Relaxed structures: P-421m BaTe3(001) on Pa-3 PtP2(100)

1 cell of BaTe3(001) on 2 of PtP2(100), with [100] along [011]; the film is strained by +1.4% and +1.4% in the plane and −0.7% along its normal. The learned potential PET-MAD placed the film on the substrate, for up to three pairs of terminations. DFT then relaxed up to 6 Å on each side of the interface, with the rest of the substrate held and the rest of the film rigid, and the same atoms of each slab alone.

The interface (10 Ba, 64 P, 32 Pt and 30 Te atoms), relaxed in r2SCAN+rVV10:
136
Lattice="5.7128 5.7128 0 -5.7128 5.7128 0 0 0 57.6" pbc="T T F"
P -0.693 0.727 6.631
P -2.164 3.588 6.636
P 3.548 3.588 6.636
P -0.693 6.44 6.631
Pt -0.045 2.86 7.312
Pt -2.813 5.716 7.314
Pt 2.9 5.716 7.314
Pt -0.045 8.573 7.312
P 2.221 2.241 7.734
P -5.08 5.098 7.736
P 0.633 5.098 7.736
P 2.221 7.954 7.734
P -0.634 2.217 9.457
P -2.221 5.073 9.46
P 3.492 5.073 9.46
P -0.634 7.93 9.457
Pt 2.852 2.851 10.069
Pt -5.708 5.709 10.07
Pt 0.004 5.709 10.07
Pt 2.852 8.563 10.069
P 0.638 3.492 10.676
P -3.494 6.349 10.677
P 2.219 6.349 10.677
P 0.638 9.205 10.676
P -0.628 0.628 12.282
P -2.229 3.484 12.282
P 3.484 3.484 12.282
P -0.628 6.341 12.282
Pt 0 2.856 12.91
Pt -2.856 5.713 12.91
Pt 2.856 5.713 12.91
Pt 0 8.569 12.91
P 2.228 2.229 13.537
P -5.085 5.085 13.537
P 0.628 5.085 13.537
P 2.228 7.941 13.537
P -0.628 2.228 15.138
P -2.229 5.085 15.138
P 3.484 5.085 15.138
P -0.628 7.941 15.138
Pt 0 0 15.766
Pt -2.856 2.856 15.766
Pt 2.856 2.856 15.766
Pt 0 5.713 15.766
P 0.628 3.484 16.394
P -3.484 6.341 16.394
P 2.228 6.341 16.394
P 0.628 9.197 16.394
P -0.628 0.628 17.995
P -2.229 3.484 17.995
P 3.484 3.484 17.995
P -0.628 6.341 17.995
Pt 0 2.856 18.622
Pt -2.856 5.713 18.622
Pt 2.856 5.713 18.622
Pt 0 8.569 18.622
P 2.228 2.229 19.25
P -5.085 5.085 19.25
P 0.628 5.085 19.25
P 2.228 7.941 19.25
P -0.628 2.228 20.851
P -2.229 5.085 20.851
P 3.484 5.085 20.851
P -0.628 7.941 20.851
Pt 0 0 21.479
Pt -2.856 2.856 21.479
Pt 2.856 2.856 21.479
Pt 0 5.713 21.479
P 0.628 3.484 22.107
P -3.484 6.341 22.107
P 2.228 6.341 22.107
P 0.628 9.197 22.107
P -2.235 3.488 23.717
P 3.48 3.49 23.709
P -0.651 6.347 23.701
P 5.073 6.342 23.72
Pt -2.866 5.713 24.336
Pt 2.851 5.72 24.342
Pt -0.006 8.558 24.328
Pt -0.005 2.853 24.354
P 0.623 5.075 24.918
P -3.487 7.932 24.95
P 0.628 10.771 24.947
P 2.221 7.944 24.972
P -0.656 2.198 26.627
P -2.253 5.112 26.611
P 3.474 5.11 26.607
P -0.612 7.96 26.594
Pt -5.668 5.699 27.068
Pt 0.036 5.722 27.06
Pt -2.855 8.563 27.118
Pt 2.83 8.566 27.148
P 0.702 3.558 27.653
P 0.647 9.282 27.799
P -3.528 6.379 27.864
P 2.166 6.38 27.855
Te -2.074 9.047 29.651
Te -2.376 3.357 29.759
Te 0.525 3.338 30.153
Ba -3.216 6.238 31.348
Ba 2.526 6.161 31.371
Te -0.151 9.12 32.24
Te -2.504 3.387 33.645
Te -0.214 6.688 33.609
Te 2.104 3.374 33.656
Te 5.509 5.811 33.652
Te -0.207 3.398 35.279
Ba -3.062 6.243 35.827
Ba 2.652 6.243 35.824
Te -0.21 9.09 36.369
Te -2.498 3.369 38.039
Te 2.079 3.405 38.035
Te 5.492 5.673 38.003
Te -0.188 6.808 38.014
Te -0.207 3.398 39.674
Ba -3.062 6.243 40.223
Ba 2.652 6.243 40.22
Te -0.21 9.09 40.765
Te -2.498 3.369 42.435
Te 2.079 3.405 42.431
Te 5.492 5.673 42.399
Te -0.188 6.808 42.41
Te -0.207 3.398 44.07
Ba -3.062 6.243 44.619
Ba 2.652 6.243 44.616
Te -0.21 9.09 45.161
Te -2.584 3.385 46.815
Te 2.175 3.388 46.805
Te 5.516 5.727 46.754
Te -0.199 6.747 46.766
Te -0.203 3.402 48.284
Ba -3.046 6.236 49.059
Ba 2.667 6.236 49.055
Te -0.194 9.094 49.461
Te 5.52 5.638 51.105
Te -0.184 6.845 51.108

The strained slab of P-421m BaTe3(001) alone (10 Ba and 30 Te atoms), relaxed in r2SCAN+rVV10:
40
Lattice="5.7128 5.7128 0 -5.7128 5.7128 0 0 0 35.84" pbc="T T F"
Te -2.559 3.381 7.028
Te 1.991 3.382 7.033
Te -0.286 3.378 8.631
Ba -3.135 6.235 9.028
Ba 2.574 6.24 9.029
Te -0.279 9.075 9.766
Te 5.431 5.705 11.252
Te -0.283 6.742 11.266
Te -2.589 3.371 11.381
Te 2.02 3.37 11.379
Te -0.284 3.377 12.979
Ba -3.138 6.222 13.528
Ba 2.576 6.221 13.525
Te -0.286 9.068 14.07
Te -2.574 3.348 15.74
Te 2.002 3.384 15.735
Te 5.416 5.652 15.704
Te -0.264 6.786 15.715
Te -0.284 3.377 17.375
Ba -3.138 6.222 17.924
Ba 2.576 6.221 17.921
Te -0.286 9.068 18.466
Te -2.574 3.348 20.136
Te 2.002 3.384 20.131
Te 5.416 5.652 20.099
Te -0.264 6.786 20.111
Te -0.284 3.377 21.771
Ba -3.138 6.222 22.32
Ba 2.576 6.221 22.316
Te -0.286 9.068 22.862
Te -2.66 3.363 24.516
Te 2.099 3.366 24.505
Te 5.439 5.705 24.455
Te -0.276 6.726 24.467
Te -0.279 3.38 25.984
Ba -3.122 6.215 26.76
Ba 2.591 6.214 26.756
Te -0.271 9.073 27.162
Te 5.444 5.617 28.806
Te -0.261 6.824 28.809
